Relaxed structures from a DFT study of aniline adsorbed on TiN(111), with a full layer of NH in the places of the next N

They can include metastable forms and reference structures, such as a clean host or a free molecule. Learned potentials proposed many of the starting structures, and made any amorphous part.

A slab (C6H19N49O12Ti48), relaxed in r2SCAN+rVV10 with the first 48 atoms held:
134
Lattice="10.3475 0 0 -5.1737 8.9612 0 0 0 30" pbc="T T F"
O 1.725 0 6
O 6.898 0 6
O -0.862 1.494 6
O 4.312 1.494 6
O 1.725 2.987 6
O 6.898 2.987 6
O -0.862 4.481 6
O 4.312 4.481 6
O -3.449 5.974 6
O 1.725 5.974 6
O -0.862 7.468 6
O 4.312 7.468 6
Ti 3.449 0 6.95
Ti 8.623 0 6.95
Ti 0.862 1.494 6.95
Ti 6.036 1.494 6.95
Ti -1.725 2.987 6.95
Ti 3.449 2.987 6.95
Ti 0.862 4.481 6.95
Ti 6.036 4.481 6.95
Ti -1.725 5.974 6.95
Ti 3.449 5.974 6.95
Ti -4.312 7.468 6.95
Ti 0.862 7.468 6.95
N 0 0 8.17
N 5.174 0 8.17
N 2.587 1.494 8.17
N 7.761 1.494 8.17
N 0 2.987 8.17
N 5.174 2.987 8.17
N -2.587 4.481 8.17
N 2.587 4.481 8.17
N 0 5.974 8.17
N 5.174 5.974 8.17
N -2.587 7.468 8.17
N 2.587 7.468 8.17
Ti 1.725 0 9.389
Ti 6.898 0 9.389
Ti -0.862 1.494 9.389
Ti 4.312 1.494 9.389
Ti 1.725 2.987 9.389
Ti 6.898 2.987 9.389
Ti -0.862 4.481 9.389
Ti 4.312 4.481 9.389
Ti -3.449 5.974 9.389
Ti 1.725 5.974 9.389
Ti -0.862 7.468 9.389
Ti 4.312 7.468 9.389
N 3.448 0.001 10.611
N 8.625 0.001 10.612
N 0.861 1.494 10.612
N 6.037 1.495 10.609
N -1.724 2.988 10.612
N 3.449 2.987 10.61
N 0.863 4.479 10.613
N 6.036 4.482 10.61
N -1.724 5.974 10.611
N 3.45 5.975 10.612
N -4.312 7.468 10.613
N 0.863 7.467 10.608
Ti 0.001 0 11.842
Ti 5.179 0 11.825
Ti 2.584 1.494 11.836
Ti 7.761 1.496 11.832
Ti -0.001 2.987 11.84
Ti 5.177 2.99 11.831
Ti -2.587 4.482 11.835
Ti 2.589 4.48 11.837
Ti 0.003 5.975 11.831
Ti 5.174 5.974 11.84
Ti -2.59 7.468 11.836
Ti 2.586 7.468 11.832
N 6.898 0.001 13.046
N 4.313 1.494 13.042
N -0.861 7.467 13.042
N 1.722 0 13.059
N -0.861 1.494 13.056
N 1.723 2.986 13.056
N 6.898 2.987 13.051
N -0.862 4.479 13.052
N 4.312 4.482 13.053
N 1.725 5.974 13.051
N 6.897 5.974 13.057
N 4.313 7.467 13.056
Ti 8.618 0.003 14.277
Ti 0.871 1.496 14.306
Ti 6.03 1.49 14.278
Ti 3.452 2.998 14.278
Ti 8.62 2.98 14.288
Ti 0.862 4.483 14.288
Ti 6.034 4.479 14.288
Ti -1.724 5.964 14.278
Ti 3.447 5.985 14.29
Ti -4.304 7.469 14.306
Ti 0.857 7.469 14.278
Ti -1.72 8.96 14.269
N 5.168 -0.001 15.345
N 2.596 1.497 15.348
N -2.579 7.465 15.349
N 10.345 0.001 15.364
N 7.756 1.49 15.358
N -0.001 2.987 15.364
N 5.171 2.984 15.356
N 2.587 4.485 15.357
N 7.761 4.477 15.358
N -0.003 5.976 15.355
N 5.173 5.975 15.364
N 2.582 7.473 15.357
H 2.747 1.481 16.35
H 10.239 0.002 16.372
H 7.709 1.473 16.371
H 5.175 2.936 16.37
H -0.025 3.021 16.377
H 2.59 4.484 16.371
H 7.763 4.472 16.372
H 5.153 5.943 16.378
H -0.002 6.024 16.369
H -2.426 7.476 16.351
H 2.533 7.493 16.371
H 0.017 8.959 16.36
H 1.459 0.838 18.006
H -3.721 8.143 17.995
N 1.838 0.006 18.435
C -1.952 8.96 18.547
C 3.939 1.199 18.631
H 3.405 2.144 18.584
H -1.789 6.814 18.574
C -1.245 7.753 18.625
C 5.319 1.187 18.776
H 5.855 2.128 18.836
H 0.661 6.805 18.826
C 0.135 7.752 18.77
C 0.845 8.946 18.842
H 1.922 8.941 18.955

A slab (C6H19N49O12Ti48), relaxed in r2SCAN+rVV10 with the first 48 atoms held:
134
Lattice="10.3475 0 0 -5.1737 8.9612 0 0 0 30" pbc="T T F"
O 1.725 0 6
O 6.898 0 6
O -0.862 1.494 6
O 4.312 1.494 6
O 1.725 2.987 6
O 6.898 2.987 6
O -0.862 4.481 6
O 4.312 4.481 6
O -3.449 5.974 6
O 1.725 5.974 6
O -0.862 7.468 6
O 4.312 7.468 6
Ti 3.449 0 6.95
Ti 8.623 0 6.95
Ti 0.862 1.494 6.95
Ti 6.036 1.494 6.95
Ti -1.725 2.987 6.95
Ti 3.449 2.987 6.95
Ti 0.862 4.481 6.95
Ti 6.036 4.481 6.95
Ti -1.725 5.974 6.95
Ti 3.449 5.974 6.95
Ti -4.312 7.468 6.95
Ti 0.862 7.468 6.95
N 0 0 8.17
N 5.174 0 8.17
N 2.587 1.494 8.17
N 7.761 1.494 8.17
N 0 2.987 8.17
N 5.174 2.987 8.17
N -2.587 4.481 8.17
N 2.587 4.481 8.17
N 0 5.974 8.17
N 5.174 5.974 8.17
N -2.587 7.468 8.17
N 2.587 7.468 8.17
Ti 1.725 0 9.389
Ti 6.898 0 9.389
Ti -0.862 1.494 9.389
Ti 4.312 1.494 9.389
Ti 1.725 2.987 9.389
Ti 6.898 2.987 9.389
Ti -0.862 4.481 9.389
Ti 4.312 4.481 9.389
Ti -3.449 5.974 9.389
Ti 1.725 5.974 9.389
Ti -0.862 7.468 9.389
Ti 4.312 7.468 9.389
N 3.45 0.002 10.61
N 8.622 0.001 10.611
N 0.863 1.495 10.611
N 6.037 1.495 10.612
N -1.724 2.987 10.612
N 3.45 2.988 10.612
N 0.863 4.48 10.612
N 6.037 4.48 10.611
N -1.724 5.973 10.61
N 3.449 5.974 10.611
N -4.312 7.468 10.609
N 0.862 7.468 10.611
Ti -0.001 0.002 11.831
Ti 5.175 0.002 11.834
Ti 2.588 1.495 11.834
Ti 7.762 1.493 11.838
Ti 0.001 2.987 11.838
Ti 5.175 2.989 11.838
Ti -2.586 4.48 11.835
Ti 2.587 4.482 11.837
Ti 0.002 5.973 11.833
Ti 5.173 5.974 11.831
Ti -2.587 7.468 11.828
Ti 2.585 7.469 11.833
N 1.724 0.001 13.046
N 6.897 5.972 13.047
N -0.86 7.468 13.046
N 4.31 7.468 13.046
N 6.899 0 13.055
N -0.862 1.494 13.056
N 4.312 1.494 13.052
N 1.724 2.987 13.055
N 6.898 2.988 13.057
N -0.861 4.479 13.053
N 4.313 4.48 13.054
N 1.724 5.974 13.054
Ti 8.626 0.001 14.286
Ti 0.861 1.492 14.29
Ti 6.036 1.493 14.289
Ti -1.727 2.99 14.29
Ti 3.447 2.985 14.287
Ti 0.861 4.482 14.291
Ti 6.034 4.484 14.296
Ti -1.723 5.977 14.276
Ti 3.452 5.973 14.28
Ti -4.306 7.468 14.272
Ti 0.867 7.468 14.288
Ti -1.723 8.96 14.276
N -2.585 7.468 15.336
N 2.588 1.49 15.355
N 7.761 1.493 15.36
N 0 2.987 15.363
N 5.172 2.985 15.362
N -2.586 4.484 15.357
N 2.587 4.481 15.357
N -0.002 5.976 15.356
N 5.176 5.977 15.353
N 2.592 7.466 15.359
N -5.171 8.956 15.355
N -0.002 8.959 15.356
H -2.579 7.471 16.349
H 2.587 1.447 16.369
H 7.758 1.496 16.375
H 0.001 2.987 16.377
H 5.171 2.987 16.377
H -2.582 4.541 16.369
H 2.602 4.49 16.371
H -0.04 6.002 16.37
H 5.156 6.085 16.362
H 2.624 7.459 16.373
H -0.042 8.937 16.369
H 5.187 8.884 16.367
H 1.237 0.53 18.618
H 3.698 0.655 18.62
H 6.636 5.206 18.647
H -1.254 5.336 18.649
N 4.968 7.259 18.598
C -1.192 7.486 18.648
H -0.11 7.544 18.632
C -3.347 8.58 18.645
C -1.96 8.646 18.641
C -3.219 6.173 18.662
C -1.834 6.252 18.657
C -3.994 7.339 18.661
H 4.565 6.405 18.948
H 4.466 8.079 18.898

A slab (C6H19N49O12Ti48), relaxed in r2SCAN+rVV10 with the first 48 atoms held:
134
Lattice="10.3475 0 0 -5.1737 8.9612 0 0 0 30" pbc="T T F"
O 1.725 0 6
O 6.898 0 6
O -0.862 1.494 6
O 4.312 1.494 6
O 1.725 2.987 6
O 6.898 2.987 6
O -0.862 4.481 6
O 4.312 4.481 6
O -3.449 5.974 6
O 1.725 5.974 6
O -0.862 7.468 6
O 4.312 7.468 6
Ti 3.449 0 6.95
Ti 8.623 0 6.95
Ti 0.862 1.494 6.95
Ti 6.036 1.494 6.95
Ti -1.725 2.987 6.95
Ti 3.449 2.987 6.95
Ti 0.862 4.481 6.95
Ti 6.036 4.481 6.95
Ti -1.725 5.974 6.95
Ti 3.449 5.974 6.95
Ti -4.312 7.468 6.95
Ti 0.862 7.468 6.95
N 0 0 8.17
N 5.174 0 8.17
N 2.587 1.494 8.17
N 7.761 1.494 8.17
N 0 2.987 8.17
N 5.174 2.987 8.17
N -2.587 4.481 8.17
N 2.587 4.481 8.17
N 0 5.974 8.17
N 5.174 5.974 8.17
N -2.587 7.468 8.17
N 2.587 7.468 8.17
Ti 1.725 0 9.389
Ti 6.898 0 9.389
Ti -0.862 1.494 9.389
Ti 4.312 1.494 9.389
Ti 1.725 2.987 9.389
Ti 6.898 2.987 9.389
Ti -0.862 4.481 9.389
Ti 4.312 4.481 9.389
Ti -3.449 5.974 9.389
Ti 1.725 5.974 9.389
Ti -0.862 7.468 9.389
Ti 4.312 7.468 9.389
N 3.449 0 10.61
N 8.623 0.001 10.612
N 0.863 1.493 10.611
N 6.037 1.495 10.611
N -1.724 2.988 10.611
N 3.45 2.987 10.611
N 0.863 4.48 10.61
N 6.036 4.481 10.612
N -1.725 5.974 10.609
N 3.45 5.975 10.611
N -4.313 7.468 10.611
N 0.864 7.469 10.609
Ti 0.001 0.001 11.837
Ti 5.177 0.002 11.831
Ti 2.586 1.495 11.833
Ti 7.761 1.496 11.837
Ti 0.001 2.985 11.834
Ti 5.174 2.989 11.837
Ti -2.587 4.482 11.834
Ti 2.59 4.479 11.833
Ti 0 5.975 11.828
Ti 5.173 5.976 11.837
Ti -2.589 7.467 11.831
Ti 2.587 7.47 11.834
N -0.863 4.48 13.047
N 1.725 5.975 13.046
N -0.862 7.467 13.044
N 1.723 0 13.052
N 6.898 0.001 13.054
N -0.862 1.493 13.055
N 4.312 1.496 13.05
N 1.725 2.986 13.052
N 6.898 2.986 13.055
N 4.311 4.48 13.055
N -3.45 5.975 13.053
N 4.312 7.468 13.055
Ti 3.448 0.002 14.268
Ti 0.864 1.498 14.291
Ti 6.035 1.489 14.293
Ti -1.724 2.987 14.288
Ti 3.448 2.989 14.29
Ti 0.861 4.486 14.273
Ti 6.038 4.478 14.286
Ti -1.724 5.976 14.281
Ti 3.451 5.975 14.288
Ti -4.307 7.469 14.292
Ti 0.861 7.469 14.28
Ti 3.452 8.96 14.287
N 0 5.976 15.34
N 0.002 0.001 15.361
N 2.588 1.493 15.357
N 7.762 1.493 15.361
N 0 2.991 15.355
N 5.173 2.985 15.361
N -2.584 4.481 15.356
N 2.583 4.483 15.354
N 5.174 5.973 15.358
N -2.583 7.468 15.354
N 2.586 7.466 15.354
N -0.002 8.957 15.352
H -0.001 0.004 16.375
H 2.618 1.453 16.371
H 7.764 1.493 16.376
H 0.015 3.043 16.368
H 5.176 2.987 16.375
H -2.554 4.511 16.37
H 2.533 4.494 16.367
H 0.008 5.966 16.353
H 5.173 5.971 16.373
H -2.511 7.501 16.366
H 2.535 7.452 16.367
H -0.089 8.918 16.363
H 1.252 3.776 18.63
H -1.23 3.877 18.636
N -1.228 8.434 18.633
C 0.743 4.732 18.655
C -0.647 4.792 18.658
C 1.468 5.919 18.667
H 2.552 5.893 18.652
H -2.389 6.049 18.668
C -1.304 6.013 18.677
C 0.821 7.146 18.682
C -0.577 7.209 18.689
H 1.395 8.068 18.673
H -2.186 8.438 18.942
H 4.468 0.264 18.975

A slab (C6H19N49O12Ti48), relaxed in r2SCAN+rVV10 with the first 48 atoms held:
134
Lattice="10.3475 0 0 -5.1737 8.9612 0 0 0 30" pbc="T T F"
O 1.725 0 6
O 6.898 0 6
O -0.862 1.494 6
O 4.312 1.494 6
O 1.725 2.987 6
O 6.898 2.987 6
O -0.862 4.481 6
O 4.312 4.481 6
O -3.449 5.974 6
O 1.725 5.974 6
O -0.862 7.468 6
O 4.312 7.468 6
Ti 3.449 0 6.95
Ti 8.623 0 6.95
Ti 0.862 1.494 6.95
Ti 6.036 1.494 6.95
Ti -1.725 2.987 6.95
Ti 3.449 2.987 6.95
Ti 0.862 4.481 6.95
Ti 6.036 4.481 6.95
Ti -1.725 5.974 6.95
Ti 3.449 5.974 6.95
Ti -4.312 7.468 6.95
Ti 0.862 7.468 6.95
N 0 0 8.17
N 5.174 0 8.17
N 2.587 1.494 8.17
N 7.761 1.494 8.17
N 0 2.987 8.17
N 5.174 2.987 8.17
N -2.587 4.481 8.17
N 2.587 4.481 8.17
N 0 5.974 8.17
N 5.174 5.974 8.17
N -2.587 7.468 8.17
N 2.587 7.468 8.17
Ti 1.725 0 9.389
Ti 6.898 0 9.389
Ti -0.862 1.494 9.389
Ti 4.312 1.494 9.389
Ti 1.725 2.987 9.389
Ti 6.898 2.987 9.389
Ti -0.862 4.481 9.389
Ti 4.312 4.481 9.389
Ti -3.449 5.974 9.389
Ti 1.725 5.974 9.389
Ti -0.862 7.468 9.389
Ti 4.312 7.468 9.389
N 3.45 0.001 10.61
N 8.622 0.001 10.612
N 0.862 1.494 10.61
N 6.037 1.494 10.613
N -1.724 2.987 10.612
N 3.45 2.988 10.611
N 0.863 4.481 10.613
N 6.036 4.481 10.609
N -1.723 5.973 10.61
N 3.448 5.975 10.613
N 0.863 7.468 10.611
N 6.035 7.468 10.609
Ti 0.002 0 11.832
Ti 5.176 0.002 11.835
Ti 2.587 1.496 11.831
Ti 7.761 1.494 11.84
Ti 0 2.984 11.837
Ti 5.175 2.992 11.836
Ti 2.587 4.481 11.841
Ti 7.76 4.479 11.83
Ti 0.003 5.974 11.836
Ti 5.176 5.975 11.832
Ti -2.589 7.468 11.825
Ti 2.584 7.47 11.842
N 1.723 0 13.045
N 4.312 1.495 13.049
N -0.862 4.479 13.049
N 6.897 5.973 13.045
N -0.86 7.468 13.045
N 6.897 0 13.06
N -0.861 1.494 13.054
N 1.724 2.987 13.055
N 6.898 2.986 13.054
N 4.312 4.481 13.054
N 1.724 5.975 13.06
N 4.312 7.467 13.051
Ti 8.631 0.008 14.287
Ti 0.863 1.498 14.285
Ti 6.038 1.488 14.292
Ti -1.725 2.997 14.287
Ti 3.45 2.979 14.287
Ti 0.864 4.486 14.294
Ti 6.034 4.478 14.286
Ti -1.732 5.979 14.266
Ti 3.456 5.971 14.288
Ti -4.311 7.47 14.279
Ti 0.868 7.467 14.303
Ti -1.73 8.955 14.267
N -2.584 7.468 15.34
N 0.004 0 15.359
N 2.589 1.488 15.354
N 7.764 1.497 15.36
N -0.001 2.991 15.361
N 5.173 2.984 15.361
N -2.586 4.486 15.354
N 2.59 4.478 15.359
N -0.005 5.975 15.352
N 5.177 5.975 15.359
N 2.595 7.469 15.36
N -0.005 8.96 15.353
H 2.597 1.433 16.367
H 7.782 1.524 16.374
H -0.003 2.975 16.375
H 5.176 2.997 16.375
H -2.58 4.538 16.368
H 2.607 4.451 16.373
H -0.151 5.977 16.355
H 5.222 5.997 16.373
H -2.599 7.468 16.355
H 2.669 7.473 16.371
H -5.127 8.941 16.373
H -0.147 8.958 16.356
H 1.144 6.642 18.061
H 1.141 8.3 18.07
N 0.75 7.468 18.488
H 4.36 0.648 18.603
H -0.805 5.319 18.593
C -1.347 6.259 18.635
C -0.636 7.464 18.57
C -1.352 8.667 18.641
H 1.906 0.639 18.812
H 7.088 5.316 18.801
C -2.729 6.261 18.756
C -3.437 7.458 18.817
C -2.734 8.658 18.761
H 5.831 7.455 18.91

A slab (C6H19N49O12Ti48), relaxed in r2SCAN+rVV10 with the first 48 atoms held:
134
Lattice="10.3475 0 0 -5.1737 8.9612 0 0 0 30" pbc="T T F"
O 1.725 0 6
O 6.898 0 6
O -0.862 1.494 6
O 4.312 1.494 6
O 1.725 2.987 6
O 6.898 2.987 6
O -0.862 4.481 6
O 4.312 4.481 6
O -3.449 5.974 6
O 1.725 5.974 6
O -0.862 7.468 6
O 4.312 7.468 6
Ti 3.449 0 6.95
Ti 8.623 0 6.95
Ti 0.862 1.494 6.95
Ti 6.036 1.494 6.95
Ti -1.725 2.987 6.95
Ti 3.449 2.987 6.95
Ti 0.862 4.481 6.95
Ti 6.036 4.481 6.95
Ti -1.725 5.974 6.95
Ti 3.449 5.974 6.95
Ti -4.312 7.468 6.95
Ti 0.862 7.468 6.95
N 0 0 8.17
N 5.174 0 8.17
N 2.587 1.494 8.17
N 7.761 1.494 8.17
N 0 2.987 8.17
N 5.174 2.987 8.17
N -2.587 4.481 8.17
N 2.587 4.481 8.17
N 0 5.974 8.17
N 5.174 5.974 8.17
N -2.587 7.468 8.17
N 2.587 7.468 8.17
Ti 1.725 0 9.389
Ti 6.898 0 9.389
Ti -0.862 1.494 9.389
Ti 4.312 1.494 9.389
Ti 1.725 2.987 9.389
Ti 6.898 2.987 9.389
Ti -0.862 4.481 9.389
Ti 4.312 4.481 9.389
Ti -3.449 5.974 9.389
Ti 1.725 5.974 9.389
Ti -0.862 7.468 9.389
Ti 4.312 7.468 9.389
N 3.45 0.001 10.61
N 8.622 0 10.611
N 0.862 1.494 10.61
N 6.036 1.495 10.612
N -1.725 2.987 10.611
N 3.45 2.988 10.611
N 0.864 4.48 10.611
N 6.036 4.481 10.611
N -1.724 5.974 10.61
N 3.449 5.975 10.612
N -4.312 7.468 10.61
N 0.863 7.468 10.611
Ti 5.175 0.002 11.833
Ti 10.346 0.001 11.833
Ti 2.588 1.495 11.833
Ti 7.761 1.495 11.838
Ti 0 2.987 11.834
Ti 5.174 2.99 11.837
Ti -2.587 4.48 11.834
Ti 2.587 4.482 11.837
Ti 0.002 5.972 11.832
Ti 5.173 5.975 11.835
Ti -2.587 7.467 11.829
Ti 2.586 7.468 11.837
N 1.724 0 13.046
N 6.897 5.973 13.049
N -0.862 7.468 13.046
N 6.899 -0.001 13.054
N -0.863 1.494 13.053
N 4.311 1.494 13.052
N 1.725 2.988 13.052
N 6.898 2.987 13.055
N -0.862 4.48 13.051
N 4.311 4.481 13.056
N 1.725 5.973 13.055
N 4.311 7.468 13.053
Ti 3.447 0.003 14.282
Ti 8.626 0 14.289
Ti 0.862 1.496 14.278
Ti 6.037 1.491 14.288
Ti -1.725 2.989 14.289
Ti 3.448 2.983 14.292
Ti 0.863 4.484 14.288
Ti 6.039 4.48 14.288
Ti -1.724 5.978 14.275
Ti 3.454 5.973 14.289
Ti -4.308 7.469 14.28
Ti 0.865 7.468 14.285
N 2.587 1.491 15.348
N -2.583 7.469 15.342
N 0.005 0 15.357
N 7.762 1.494 15.36
N 0.001 2.987 15.358
N 5.175 2.985 15.361
N -2.585 4.484 15.357
N 2.588 4.478 15.363
N -0.002 5.975 15.354
N 5.178 5.975 15.36
N 2.589 7.467 15.36
N 0 8.959 15.35
H 2.523 1.48 16.363
H 7.746 1.5 16.375
H 0.01 2.98 16.372
H 5.172 2.988 16.375
H -2.572 4.529 16.371
H 2.578 4.481 16.378
H -0.06 5.999 16.366
H 5.196 5.996 16.374
H -2.587 7.461 16.356
H 2.582 7.469 16.375
H -0.06 8.928 16.362
H -5.14 8.958 16.371
N 2.225 1.28 18.614
H 4.748 0.483 18.674
H -1.285 5.235 18.709
H 6.633 5.751 18.725
C -1.626 6.263 18.717
C -2.987 6.555 18.725
H 0.352 7.106 18.688
C -0.713 7.313 18.704
C -3.431 7.87 18.719
H -4.494 8.086 18.708
C -1.145 8.631 18.697
C -2.513 8.927 18.703
H 1.28 1.456 18.915
H 2.875 1.987 18.915
